Relaxed structures: V3Ni on amorphous Al2O3

The learned potential PET-MAD made the oxide and the electrode by melting and quenching. DFT then relaxed the atoms toward forces of 0.1 eV/Å.

A periodic stack of oxide and electrode (Al58Ni23O87V70), relaxed in r2SCAN:
238
Lattice="10.5 0 0 0 10.5 0 0 0 26.152" pbc="T T T"
O 10.105 10.171 0.029
O 7.601 8.397 0.06
Al 9.927 3.351 0.52
O 1.894 5.876 0.594
O 6.981 5.642 0.654
Al 0.267 6.332 0.778
O 4.341 1.644 1.222
O 1.225 3.188 1.201
O 4.105 4.542 1.255
O 9.121 1.933 1.392
O 6.517 3.16 1.426
O 2.478 9.523 1.418
O 6.773 0.216 1.483
O 9.89 4.928 1.493
Al 4.998 10.393 1.457
Al 9.983 0.366 1.68
Al 7.35 9.001 1.747
Al 7.44 1.759 1.949
O 5.566 8.611 1.855
Al 2.784 5.462 2.01
O 0.306 7.643 2.015
Al 4.84 3.119 2.077
O 0.897 1.002 2.449
Al 7.124 5.868 2.382
O 8.996 9.596 2.415
Al 1.842 8.322 2.544
O 7.859 7.452 2.622
O 3.111 7.113 2.708
Al 2.513 0.313 2.889
Al 1.352 2.79 2.929
Al 4.753 7.675 3.071
O 4.293 10.395 3.141
O 7.894 4.516 3.247
O 5.585 6.133 3.237
Al 9.46 7.934 3.238
Al 9.639 4.683 3.262
O 2.146 4.584 3.439
O 2.832 2.015 3.564
O 7.283 1.811 3.681
O 5.261 3.523 3.796
O 1.71 9.488 3.879
O 10.423 3.249 3.952
O 9.766 6.224 3.979
Al 7.104 3.456 4.453
Al 5.146 5.078 4.596
O 4.763 8.322 4.729
Al 4.898 10.107 4.784
O 10.018 8.455 4.851
O 9.443 0.555 5.079
Al 7.781 0.98 5.22
Al 0.421 10 5.197
Al 2.767 1.903 5.349
Al 2.276 4.925 5.252
O 3.791 5.894 5.359
O 1.155 1.258 5.469
O 6.421 10.466 5.495
Al 10.119 2.236 5.563
O 6.571 4.829 5.565
Al 10.074 6.828 5.614
O 3.618 0.392 5.698
O 8.248 2.752 5.69
O 1.021 5.884 5.962
O 2.865 3.466 6.091
Al 4.343 7.369 6.175
O 8.68 6.67 6.699
O 1.135 9.403 6.754
Al 7.214 5.644 7.094
O 5.724 6.823 7.148
Al 2.773 10.092 7.08
O 3.821 8.615 7.264
Ni 0.383 4.794 7.548
Ni 6.608 0.357 7.653
V 8.665 3.275 7.685
V 5.843 8.606 8.188
V 3.156 3.059 8.337
Ni 4.398 0.951 8.386
V 0.202 2.585 8.38
V 9.269 7.186 8.537
V 5.823 2.878 8.634
V 0.654 9.27 8.613
V 8.165 1.505 8.909
V 5.281 5.866 8.943
Ni 2.097 0.897 8.965
Ni 2.021 4.765 9.341
V 8.276 9.362 9.285
Ni 1.157 7.094 9.446
V 3.507 9.132 9.378
V 7.269 4.519 9.573
V 9.974 5.022 9.676
Ni 10.31 0.691 9.859
V 6.012 0.116 9.982
V 7.817 7.01 10.242
V 5.436 8.159 10.319
V 3.458 6.314 10.375
V 4.199 3.889 10.534
V 1.403 2.647 10.628
V 3.837 1.535 10.688
Ni 6.533 2.321 10.77
V 9.234 2.997 10.759
V 9.768 9.022 11.087
Ni 1.75 10.31 11.064
Ni 5.849 5.852 11.26
V 2.141 8.069 11.315
V 8.31 0.574 11.353
Ni 10.291 6.808 11.457
V 1.439 5.064 11.771
Ni 7.162 9.041 11.783
V 4.341 10.013 11.867
V 8.669 5.205 12.023
V 6.541 3.976 12.35
V 0.061 1.052 12.537
Ni 4.517 7.5 12.451
Ni 4.637 2.58 12.79
V 2.441 3.172 12.795
V 6.288 0.883 12.851
V 8.213 2.481 13.077
V 4.228 5.122 13.146
V 0.547 8.833 13.065
V 2.43 0.845 13.194
V 10.465 3.604 13.204
Ni 2.394 6.74 13.234
V 8.575 7.523 13.18
V 6.532 6.381 13.578
V 3.112 9.095 13.797
V 5.914 9.07 13.795
V 8.644 10.01 13.811
V 10.424 6.113 14.093
V 8.257 4.671 14.539
V 4.4 0.957 14.725
V 6.307 3.08 14.74
V 1.803 4.961 14.768
V 0.447 10.281 14.897
V 9.331 1.802 14.959
V 4.312 6.929 14.959
V 1.46 2.322 15.055
V 6.748 0.485 15.348
V 3.755 3.664 15.325
V 1.875 7.813 15.342
Ni 9.792 8.109 15.408
V 7.204 8.125 15.583
V 5.767 5.262 15.893
V 4.71 9.048 15.947
V 2.49 10.451 16.047
V 10.03 4.057 16.159
V 8.498 6.18 16.404
V 8.855 10.069 16.525
Ni 8.145 2.047 16.894
V 5.685 2.416 16.904
Ni 3.277 5.936 16.904
V 0.762 6.515 16.892
V 0.317 1.366 16.96
Ni 0.695 9.162 17.105
V 1.703 4.089 17.237
V 3.12 2.182 17.345
Ni 5.601 7.232 17.251
V 4.623 0.298 17.401
V 7.199 4.338 17.428
V 3.039 8.169 17.643
V 6.771 10.094 17.636
Ni 9.234 7.989 17.836
V 4.519 4.344 18.194
Ni 2.058 0.166 18.324
Ni 9.709 5.481 18.39
Al 9.476 3.146 18.644
O 2.793 3.505 18.945
O 6.224 4.768 19.037
O 3.641 8.304 19.404
Al 1.806 2.12 19.74
Al 2.282 5.404 19.667
Al 5.154 9.209 19.684
O 6.975 9.972 19.69
O 9.401 8.126 19.822
O 8.438 2.261 19.869
O 6.198 7.562 19.922
O 0.275 3.096 19.996
Al 7.746 8.423 20.16
O 4.001 5.462 20.284
Al 5.695 5.901 20.259
O 1.648 7.015 20.261
Al 7.235 1.111 20.433
O 0.666 0.709 20.474
O 9.771 5.5 20.579
Al 10.471 7.082 20.762
Al 9.78 1.705 20.953
Al 2.973 8.034 21.006
O 5.837 1.609 21.268
O 2.777 1.724 21.323
O 1.838 4.67 21.43
O 4.645 9.476 21.376
O 8.592 0.471 21.538
Al 0.096 4.3 21.593
Al 1.709 0.401 21.823
O 1.963 9.177 21.85
Al 4.359 2.031 22.026
O 6.262 5.753 22.002
O 7.688 8.393 21.955
O 10.142 2.726 22.346
Al 3.299 5.168 22.293
O 3.507 6.985 22.311
O 4.514 3.758 22.438
O 0.069 7.374 22.592
Al 6.614 7.303 22.811
Al 8.343 9.835 22.816
Al 6.115 4.264 23.039
Al 5.197 9.933 22.973
O 7.476 3.159 23.139
O 0.824 0.168 23.342
O 9.853 4.909 23.326
Al 0.942 8.818 23.293
O 4.352 0.958 23.516
O 6.827 10.45 23.484
O 5.328 8.235 23.629
Al 9.49 6.527 23.82
Al 9.287 3.257 23.855
O 9.47 9.081 23.933
Al 7.239 1.589 23.992
O 3.177 5.496 24.106
O 7.652 6.734 24.142
Al 3.737 7.27 24.123
O 8.942 1.341 24.267
O 2.341 8.534 24.566
Al 0.091 0.862 24.802
O 5.78 4.596 24.763
O 0.311 2.728 25.111
O 6.229 2.106 25.292
O 3.495 3.071 25.285
Al 4.545 1.547 25.368
O 8.59 3.76 25.537
Al 4.1 4.897 25.5
O 10.008 7.081 25.506
O 1.871 0.83 25.59
O 4.748 6.766 25.601
Al 9.227 8.72 25.619
Al 6.559 6.942 25.664
Al 2.708 9.791 25.829
Al 1.943 2.569 25.872
O 4.419 10.245 25.857
Al 6.89 3.893 25.987

A periodic stack of oxide and electrode (Al58Ni23O87V70), relaxed in r2SCAN:
238
Lattice="10.5 0 0 0 10.5 0 0 0 26.8872" pbc="T T T"
O 6.117 3.607 0.328
O 8.837 4.802 0.395
Al 0.238 0.663 0.534
Al 2.792 5.972 0.452
O 6.278 6.101 0.517
O 3.882 1.516 0.568
Al 5.661 1.908 0.569
Al 3.438 10.26 0.699
O 1.608 9.989 0.785
Al 2.579 2.655 0.919
O 0.966 6.238 1.088
Al 5.577 7.701 1.14
Al 1.059 8.082 1.131
O 3.013 4.308 1.22
Al 7.26 4.843 1.375
O 9.645 8.135 1.374
O 4.806 9.5 1.538
Al 9.94 5.547 1.577
O 3.975 6.917 1.563
O 10.118 1.335 2.039
O 6.03 1.364 2.196
O 8.452 6.112 2.513
O 8.039 9.863 2.474
O 2.053 2.455 2.587
O 6.484 7.904 2.622
Al 6.22 10.079 2.599
O 0.057 4.372 2.717
Al 8.32 8.023 2.777
O 1.822 8.287 2.796
Al 0.357 2.669 2.992
O 7.045 4.06 2.951
Al 2.897 3.99 3.236
Al 3.246 7.189 3.174
Al 9.098 0.545 3.324
O 2.43 5.687 3.473
Al 6.271 2.488 3.61
O 4.439 3.341 3.81
O 7.954 1.801 3.891
Al 7.872 5.206 4.138
Al 0.751 5.385 4.304
Al 1.014 8.729 4.319
O 6.008 9.774 4.287
O 10.162 9.89 4.33
O 10.291 2.02 4.51
O 4.257 7.75 4.517
Al 6.157 7.902 4.521
O 8.175 7.874 4.515
O 1.589 3.891 4.815
O 9.527 5.232 4.904
O 6.424 6.052 4.862
O 0.776 7.095 4.993
O 5.716 1.72 5.226
Al 8.653 2.357 5.474
Al 4.294 2.739 5.506
O 2.115 9.37 5.522
O 7.656 3.909 5.732
Al 1.006 2.505 5.803
Al 6.034 0.036 5.914
O 2.763 1.907 5.864
Al 3.599 8.373 6.101
O 8.415 0.688 6.159
Al 9.903 10.228 6.171
Al 8.186 7.794 6.282
O 6.594 8.614 6.338
O 4.309 10.115 6.383
O 4.797 4.099 6.533
Al 6.329 5.133 6.457
Al 2.516 0.304 6.661
O 0.687 0.853 6.713
O 9.949 3.128 6.704
Al 9.217 4.822 6.657
O 9.779 8.515 6.689
Al 0.769 7.244 6.844
O 2.606 7.064 6.932
O 7.928 6.17 7
O 10.486 5.773 7.498
Ni 5.498 7.874 7.833
Ni 7.934 0.712 8.141
V 4.016 6.159 8.323
V 10.095 1.752 8.417
V 4.293 9.929 8.425
V 4.951 3.798 8.459
Ni 5.731 1.527 8.73
V 2.741 8.15 8.725
V 6.965 6.127 8.949
Ni 0.049 8.516 8.873
Ni 1.442 5.936 9.111
V 1.853 10.412 9.346
Ni 3.394 1.695 9.386
V 7.188 3.832 9.43
V 6.929 9.554 9.382
V 9.626 5.883 9.513
V 2.826 4 10.039
V 0.643 2.088 10.123
V 9.607 10.326 10.105
V 7.539 1.517 10.335
V 5.099 7.953 10.254
Ni 9.3 3.407 10.587
V 8.505 7.957 10.624
V 5.076 0.244 10.71
V 5.16 5.29 10.672
V 2.88 6.575 10.731
V 0.796 8.069 10.893
V 5.092 2.854 10.993
Ni 3.094 9.213 11.039
V 0.524 5.093 11.227
Ni 8.011 5.405 11.246
Ni 1.042 0.148 11.555
V 7.419 9.801 11.841
V 3.193 1.304 12.107
V 7.138 3.38 12.097
V 6.622 7.195 12.075
V 1.018 2.736 12.332
V 3.093 4.446 12.281
V 9.242 1.364 12.39
Ni 9.864 9.315 12.498
V 9.579 6.771 12.571
V 4.069 7.003 12.743
V 4.945 9.307 12.825
V 6.142 1.105 12.907
V 9.327 3.999 13.077
Ni 5.534 4.999 13.076
V 1.65 6.885 13.161
V 2.245 9.271 13.267
V 4.799 2.885 13.826
Ni 1.036 4.725 13.825
V 8.013 8.134 13.851
V 0.902 0.553 14.019
V 7.669 5.479 14.07
V 8.598 0.299 14.317
Ni 2.384 2.731 14.294
V 7.656 2.71 14.54
V 3.679 0.552 14.556
V 3.462 5.177 14.638
V 5.745 6.917 14.78
V 10.305 8.603 14.778
V 6.121 9.715 14.841
V 10.335 2.481 14.937
V 9.916 6.046 14.995
V 3.834 8.222 15.091
V 5.909 4.402 15.7
V 5.945 1.55 15.784
V 1.656 6.664 15.782
V 1.939 9.327 15.97
V 1.22 4.068 16.214
Ni 8.1 6.879 16.247
V 8.115 9.474 16.199
V 10.368 0.22 16.364
V 3.845 3.067 16.361
V 8.779 4.253 16.362
V 1.942 1.543 16.506
Ni 8.455 1.573 16.643
V 3.984 6.275 16.791
V 5.817 8.309 16.881
V 4.318 0.13 16.963
V 10.142 8.118 17.203
Ni 10.31 5.738 17.516
V 6.923 3.209 17.621
V 6.574 5.884 17.73
V 6.643 0.283 17.784
V 10.303 2.581 17.772
Ni 3.601 8.568 17.768
Ni 1.677 7.364 18.039
Ni 4.705 4.375 18.087
V 2.259 4.766 18.073
Ni 1.203 9.945 18.151
Ni 7.626 8.215 18.287
Ni 9.033 10.221 18.338
V 5.14 2.108 18.658
O 6.596 7.015 19.721
O 3.586 8.306 19.713
O 0.042 2.424 19.769
Al 0.714 6.402 19.967
O 1.308 10.318 20.047
Al 5.965 4.377 20.208
O 1.766 4.861 20.238
Al 10.332 0.731 20.301
Al 4.9 7.322 20.333
O 9.152 9.896 20.253
O 5.613 2.585 20.521
Al 2.241 8.983 20.618
O 9.54 6.858 20.671
O 4.59 5.555 20.793
Al 0.811 3.47 20.946
Al 7.796 6.509 20.943
O 1.625 7.395 21.281
Al 9.345 8.547 21.299
Al 3.303 4.466 21.436
O 2.337 2.9 21.655
O 7.103 5.046 21.666
O 5.089 8.528 21.725
O 6.913 0.356 21.907
O 7.787 7.993 22.021
O 10.05 1.043 22.11
Al 5.747 1.842 22.133
O 10.361 4.307 22.101
O 2.413 9.798 22.239
Al 6.585 9.197 22.448
Al 8.341 1.109 22.726
O 4.523 3.439 22.672
O 10.237 9.007 22.716
O 4.373 0.857 22.842
Al 2.118 6.94 22.924
Al 4.068 9.472 22.927
O 7.247 2.581 22.96
O 2.943 5.404 22.973
Al 3.134 2.14 23.069
Al 0.87 10.425 23.078
Al 7.144 4.319 23.318
Al 10.294 5.043 23.608
O 1.582 1.391 23.832
O 0.566 6.647 23.792
O 3.216 8.028 23.836
O 5.682 9.343 23.987
O 8.35 0.186 24.185
Al 4.016 4.55 24.154
O 8.595 4.846 24.239
Al 10.29 8.205 24.296
O 5.84 4.735 24.52
O 3.066 3.126 24.69
O 1.058 9.412 24.734
O 0.353 4.056 25.025
Al 1.416 2.639 25.061
Al 2.567 8.703 25.321
O 9.158 7.825 25.483
Al 8.175 0.899 25.721
Al 9.181 4.033 25.74
Al 5.734 9.721 25.68
O 3.839 5.453 25.87
O 3.923 9.705 25.946
O 8.818 2.421 25.958
O 6.408 0.814 26.229
Al 5.507 5.006 26.258
O 2.222 7.653 26.64
O 1.246 2.045 26.741
O 9.272 10.389 26.735
O 6.737 8.671 26.782
Al 8.619 8.709 26.829

A periodic stack of oxide and electrode (Al58Ni23O87V70), relaxed in r2SCAN:
238
Lattice="10.5 0 0 0 10.5 0 0 0 27.0706" pbc="T T T"
O 4.568 2.031 0.113
O 6.709 3.761 0.224
O 10.12 7.179 0.202
Al 5.012 3.737 0.435
Al 5.722 8.258 0.584
O 5.78 9.999 0.67
O 0.214 1.475 0.772
Al 2.279 5.143 0.813
O 7.528 7.943 0.783
Al 0.369 3.247 1.021
O 3.784 8.292 0.951
Al 5.538 1.036 1.332
O 0.507 9.351 1.325
O 2.015 3.546 1.74
Al 7.598 3.512 1.675
O 1.415 6.268 1.891
O 9.402 3.788 1.962
Al 0.212 7.613 1.955
O 7.133 1.728 2.066
Al 0.576 0.409 2.185
O 4.641 3.853 2.202
O 5.738 7.188 2.284
Al 7.542 7.581 2.587
Al 4.072 7.809 2.607
O 4.46 1.271 2.741
O 7.197 4.931 2.69
O 9.198 6.852 2.662
Al 3.233 2.706 2.77
O 2.027 0.966 2.967
Al 5.37 5.326 2.965
O 3.617 6.187 3.079
O 9.677 0.489 3.226
Al 7.903 0.551 3.172
O 7.449 9.335 3.183
Al 9.216 5.139 3.282
Al 1.884 6.199 3.621
Al 3.439 0.205 3.721
O 0.988 7.843 3.777
O 3.909 8.993 3.915
O 0.406 5.19 4.095
O 2.832 3.135 4.503
O 7.347 7.183 4.515
O 5.461 5.095 4.707
O 8.511 4.635 4.912
Al 7.485 8.884 4.941
O 7.88 0.881 4.959
Al 9.737 0.469 5.056
O 10.233 2.179 5.252
Al 7.046 5.643 5.319
Al 0.29 8.504 5.289
O 3.592 0.712 5.379
O 2.451 5.869 5.378
O 9.162 9.214 5.394
O 0.905 10.191 5.436
Al 1.296 2.978 5.492
Al 4.502 8.794 5.738
O 6.063 9.661 5.664
Al 0.769 5.669 5.826
Al 3.913 2.491 5.944
Al 4.159 5.63 5.88
Al 9.227 3.462 6.05
O 5.65 2.23 6.216
O 4.849 7.176 6.173
Al 6.679 0.765 6.394
O 0.175 7.161 6.445
O 0.348 4.157 6.518
Al 2.212 0.181 6.568
O 2.222 2.135 6.738
O 3.18 9.19 6.837
O 4.245 4.135 6.861
O 6.955 5.276 7.043
O 8.001 2.833 7.1
Al 6.175 3.604 7.441
V 10.101 7.064 8.367
V 7.612 6.399 8.525
Ni 5.838 8.084 8.612
V 8.98 9.034 8.556
V 8.086 1.846 8.731
V 2.19 1.901 8.681
Ni 6.812 10.405 8.726
V 3.279 9.315 8.751
Ni 0.66 10.333 8.764
Ni 4.036 3.934 9.019
V 4.874 1.567 9.409
Ni 10.189 3.895 9.547
V 3.741 7.314 9.854
V 1.341 8.428 9.891
V 0.105 1.679 10.146
V 6.253 3.748 10.299
Ni 6.061 6.26 10.275
Ni 2.772 0.614 10.4
V 0.939 5.688 10.392
V 7.176 8.532 10.447
Ni 4.973 9.656 10.412
V 2.071 3.267 10.534
V 8.851 10.428 10.505
V 8.567 5.362 10.579
V 6.427 1.125 10.812
Ni 8.36 2.696 10.832
V 9.727 7.647 10.776
V 3.8 5.317 10.944
Ni 0.503 10.021 11.32
V 4.353 2.966 11.693
Ni 2.902 9.178 11.793
V 10.371 3.546 12.073
V 2.138 6.925 12.075
V 4.904 7.643 12.109
V 1.703 1.234 12.43
Ni 5.959 5.09 12.428
V 7.575 6.951 12.438
V 4.503 0.416 12.49
V 9.171 1.206 12.595
V 6.892 9.812 12.562
V 8.102 4.169 12.773
V 1.797 4.392 12.768
V 9.983 6.264 12.846
V 9.047 9.083 12.887
V 6.359 2.241 13.009
V 0.91 8.755 13.291
V 3.728 5.397 13.484
V 3.457 2.412 13.901
Ni 0.824 2.388 14.199
V 3.278 7.979 14.217
Ni 2.857 10.298 14.158
V 5.612 6.749 14.448
Ni 5.444 9.311 14.457
V 7.693 0.494 14.648
V 8.816 2.639 14.648
V 5.321 3.966 14.566
Ni 1.598 6.333 14.569
V 10.128 4.592 14.67
V 7.694 8.315 14.749
V 7.8 5.483 14.834
V 10.358 0.211 14.928
V 10.157 7.565 15.148
V 4.993 1.07 15.211
V 2.214 4.073 15.466
Ni 6.699 2.612 15.818
V 1.38 9.138 15.956
V 2.388 1.051 16.083
V 3.958 5.922 16.156
V 4.186 8.89 16.535
V 0.298 2.657 16.556
V 4.039 3.087 16.738
V 6.38 7.673 16.664
V 9.071 9.336 16.706
V 6.595 10.363 16.772
V 6.048 4.941 16.898
V 0.488 5.376 16.866
V 8.613 6.665 16.862
V 8.648 1.39 17.007
V 8.469 3.95 17.108
V 2.246 7.178 17.057
Ni 4.339 0.756 17.584
V 0.338 0.219 17.707
Ni 2.497 9.812 18.001
V 6.003 2.435 18.073
V 2.186 4.511 18.08
Ni 2.157 1.974 18.159
V 0.396 7.793 18.252
V 4.703 7.004 18.381
Ni 7.058 5.982 18.624
V 7.991 8.415 18.645
Ni 5.555 9.297 18.559
V 10.078 3.411 18.715
Ni 9.503 5.713 18.743
Al 7.659 3.909 19.886
O 6.205 2.547 20.147
O 2.122 4.78 20.093
Al 2.432 6.534 20.2
O 1.076 7.714 20.213
O 4.052 7.342 20.284
O 9.124 2.967 20.352
O 5.705 9.797 20.447
Al 8.834 6.556 20.794
O 8.386 8.29 20.794
Al 6.447 0.837 20.852
O 1.089 2.129 20.945
O 2.83 9.944 21.02
Al 4.337 8.917 21.065
Al 1.222 9.168 21.132
O 10.424 10.351 21.1
O 7.592 5.292 21.184
Al 9.845 1.653 21.29
Al 2.042 3.592 21.343
O 8.116 0.701 21.39
O 3.478 2.52 21.367
Al 2.453 1.085 21.567
Al 8.89 9.659 21.727
Al 5.123 2.994 21.848
O 4.958 4.83 21.978
O 2.479 6.361 22.125
O 5.429 1.117 22.29
O 9.789 6.463 22.36
O 6.84 3.17 22.575
Al 6.697 4.957 22.672
Al 4.245 6.337 22.767
O 4.453 8.327 22.755
O 1.056 8.602 22.831
Al 0.984 6.849 22.917
O 9.838 2.3 23.037
O 1.798 3.644 23.135
O 1.728 0.692 23.157
O 6.113 6.407 23.518
O 9.211 9.714 23.497
Al 8.239 2.803 23.575
O 4.712 3.039 23.943
Al 5.64 1.569 23.972
Al 1.006 2.12 24.012
O 8.255 4.573 23.959
Al 9.208 6.012 23.992
Al 0.572 9.899 24.016
Al 3.199 3.832 24.266
Al 4.718 9.268 24.264
O 3.636 5.586 24.37
O 7.391 1.396 24.471
O 0.401 6.161 24.515
O 6.542 9.115 24.59
O 4.507 0.453 24.806
Al 8.058 10.227 24.767
Al 6.654 7.326 24.876
O 0.193 0.924 25.088
O 8.379 7.132 25.149
O 2.415 2.552 25.283
O 3.707 8.314 25.309
O 0.961 9.029 25.578
Al 3.899 6.499 25.885
Al 3.407 1.257 26.035
Al 0.629 6.229 26.238
O 8.95 9.806 26.25
O 5.613 7.027 26.273
O 2.246 6.784 26.601
Al 2.538 8.755 26.596
Al 0.382 10.496 26.61
Al 8.791 8.102 26.679
O 2.408 0.062 26.816
O 0.77 4.578 26.915
O 3.847 4.954 26.98

A periodic stack of oxide and electrode (Al58Ni23O87V70), relaxed in r2SCAN:
238
Lattice="10.5 0 0 0 10.5 0 0 0 27.8171" pbc="T T T"
Al 3.745 1.523 0.081
O 7.401 1.869 0.128
O 5.682 7.792 0.129
O 8.04 9.623 0.052
O 4.715 3.015 0.2
Al 9.351 5.526 0.186
O 5.083 0.22 0.303
Al 2.156 5.8 0.332
O 8.855 3.84 0.495
Al 4.474 9.07 0.461
Al 6.814 0.272 0.6
O 8.28 6.698 0.717
Al 6.386 3.378 0.809
O 0.478 5.388 0.826
Al 9.692 9.69 0.911
O 9.844 0.94 1.035
O 2.362 7.369 1.142
Al 6.68 6.767 1.298
O 1.154 9.716 1.281
Al 8.835 2.321 1.353
Al 1.219 1.218 1.464
O 5.885 5.105 1.488
O 3.031 1.628 1.869
O 2.651 4.84 1.904
O 3.967 9.192 2.143
O 0.385 2.804 2.197
Al 0.934 4.492 2.329
O 6.681 10.258 2.343
O 7.362 2.639 2.389
Al 4.349 5.079 2.438
O 9.485 9.152 2.644
Al 3.094 7.762 2.738
O 6.832 7.689 2.76
Al 0.714 9.5 3.031
O 4.399 6.669 3.158
Al 5.089 9.987 3.259
O 0.988 0.663 3.369
Al 3.638 2.303 3.385
Al 7.832 9.17 3.43
O 4.595 3.83 3.638
O 4.998 1.193 3.727
Al 6.794 1.659 3.773
O 1.73 8.271 3.78
O 0.206 4.67 3.881
Al 0.585 2.292 3.989
Al 5.94 7.379 4.281
O 7.867 0.334 4.381
O 2.249 2.893 4.391
O 5.141 8.893 4.564
O 7.775 8.155 4.926
O 6.724 2.925 5.005
O 9.829 2.089 5.124
O 2.447 6.019 5.16
Al 5.446 4.152 5.271
O 6.098 5.884 5.28
Al 1.577 7.477 5.434
Al 10.232 5.157 5.474
Al 2.45 4.333 5.557
O 10.339 6.953 5.641
Al 8.948 0.709 5.745
O 8.628 4.734 6.064
Al 8.997 8.045 6.137
O 4 3.893 6.281
O 9.729 9.695 6.337
Al 7.817 3.144 6.406
O 0.932 4.303 6.527
O 1.756 8.753 6.614
Al 7.228 5.723 6.698
O 8.079 1.546 6.99
O 6.433 4.169 7.137
O 8.112 7.094 7.417
Al 0.576 9.66 7.652
V 4.477 3.65 8.197
O 1.335 0.685 8.323
Al 0.898 4.217 8.323
Ni 2.516 8.168 8.303
V 3.019 1.454 8.776
V 4.768 8.642 8.799
V 7.052 8.075 8.945
Ni 8.268 1.599 8.958
Ni 6.966 3.717 9.076
V 9.215 6.298 9.174
Ni 9.325 3.686 9.511
V 2.923 6.155 9.504
Ni 9.287 9.914 9.496
Ni 2.663 3.651 9.813
V 0.443 7.749 9.774
V 0.418 1.825 9.937
V 5.567 1.979 9.857
Ni 6.855 10.314 9.97
Ni 5.013 4.677 10.125
V 1.62 10.044 10.142
Ni 4.31 10.445 10.114
V 5.502 6.924 10.543
V 7.661 5.346 10.634
V 0.653 5.083 10.693
V 8.162 8.148 10.703
V 3.365 8.179 10.716
V 2.963 1.634 11.14
V 8.385 1.246 11.181
Ni 6.958 3.179 11.498
V 5.722 9.06 11.623
V 10.133 9.588 11.6
V 3.185 5.606 11.654
Ni 4.351 3.327 11.862
V 9.601 3.386 11.883
V 9.495 6.529 11.902
V 1.36 7.561 11.969
V 5.576 1.032 12.091
V 0.725 1.286 12.309
Ni 5.655 5.343 12.433
V 1.808 3.412 12.511
V 3.249 9.983 12.562
V 7.145 7.12 12.777
Ni 7.711 9.9 12.805
V 4.35 7.647 13.168
V 7.999 4.689 13.321
V 0.584 5.332 13.266
Ni 1.088 9.528 13.527
V 7.849 1.955 13.711
V 5.794 3.245 13.739
V 9.672 0.459 13.901
V 3.65 1.815 13.851
V 3.584 4.96 13.867
V 9.498 8.044 13.897
V 5.421 10.328 14.182
V 10.041 3.391 14.43
V 2.14 7.44 14.385
Ni 6.711 8.335 14.583
V 1.417 1.212 14.797
V 6.024 5.754 14.853
V 2 3.569 15.164
V 3.1 9.609 15.239
V 8.681 5.991 15.262
V 8.047 10.167 15.355
V 0.799 5.928 15.666
V 0.135 9.149 15.74
V 6.274 1.744 15.787
V 7.66 3.798 15.795
V 4.681 3.66 16.021
V 4.701 7.813 15.967
V 9.522 1.669 16.284
V 3.444 5.674 16.335
V 3.666 1.107 16.377
V 7.789 7.719 16.61
V 5.796 9.873 16.748
V 10.217 4.295 17.037
V 2.101 7.82 16.969
V 1.187 0.347 17.239
V 5.996 5.816 17.228
V 2.517 3.213 17.499
Ni 10.037 7.149 17.476
Ni 7.365 1.038 17.741
V 8.884 9.619 17.713
Ni 6.499 3.471 17.857
V 3.558 9.514 17.873
V 4.918 1.728 18.066
Ni 1.661 5.418 18.093
V 8.338 5.464 18.117
Ni 8.676 2.956 18.229
Ni 5.982 8.127 18.208
V 3.906 6.897 18.428
Ni 0.529 2.618 18.576
V 0.68 8.926 18.616
V 4.23 4.339 18.652
V 9.588 0.688 18.934
Ni 2.673 1.117 18.932
O 8.736 5.695 19.957
Al 10.034 4.383 20.162
Al 9.807 7.109 20.168
O 4.013 4.028 20.506
O 0.521 8.433 20.484
Al 2.39 3.044 20.78
O 9.231 0.581 20.889
O 2.856 1.329 20.948
O 0.549 5.764 20.864
O 0.535 2.982 20.958
O 6.36 5.847 21.347
O 8.524 8.035 21.387
O 8.642 3.627 21.502
Al 9.62 2.152 21.592
Al 4.819 5.037 21.695
Al 8.961 9.68 21.924
Al 1.945 5.788 21.996
Al 1.246 8.629 22.029
O 3.72 6.438 22.066
O 2.867 9.26 22.07
Al 7.402 4.623 22.188
Al 7.132 7.225 22.159
Al 3.398 0.536 22.393
O 2.35 4.101 22.374
O 5.863 3.839 22.76
Al 4.041 8.096 22.923
O 5.876 8.255 22.863
O 0.008 9.571 22.854
O 1.342 7.136 22.983
O 7.81 10.166 23.179
O 9.667 1.906 23.333
O 3.691 2.075 23.305
O 7.897 5.997 23.322
O 4.437 10.187 23.595
Al 5.291 2.559 23.948
Al 6.171 9.895 23.885
Al 2.823 3.616 24.077
O 10.317 5.03 24.236
Al 8.373 1.095 24.394
O 6.553 1.373 24.356
Al 10.275 3.244 24.436
O 2.488 5.365 24.584
Al 0.998 6.383 24.647
O 3.48 7.991 24.632
Al 0.092 9.406 24.597
Al 8.853 6.284 24.825
O 1.431 2.701 24.891
O 10.148 7.635 24.864
O 4.394 3.589 25.088
O 1.573 10.179 25.129
O 9.18 10.204 25.347
Al 3.784 9.696 25.401
O 8.92 2.603 25.46
O 5.671 9.245 25.541
O 5.178 6.191 25.718
Al 3.394 6.461 25.678
O 7.772 7.564 25.711
Al 1.953 1.26 25.857
O 3.682 0.94 26.035
Al 6.07 7.616 26.156
O 8.982 5.245 26.287
O 1.69 6.904 26.478
Al 8.768 8.824 26.45
Al 8.207 3.635 26.642
Al 4.882 4.388 26.592
O 6.595 4.138 26.918
O 3.453 5.271 27.146
O 3.204 9.037 27.077
O 10.305 8.662 27.363
O 1.83 1.559 27.584
Al 1.595 8.444 27.674
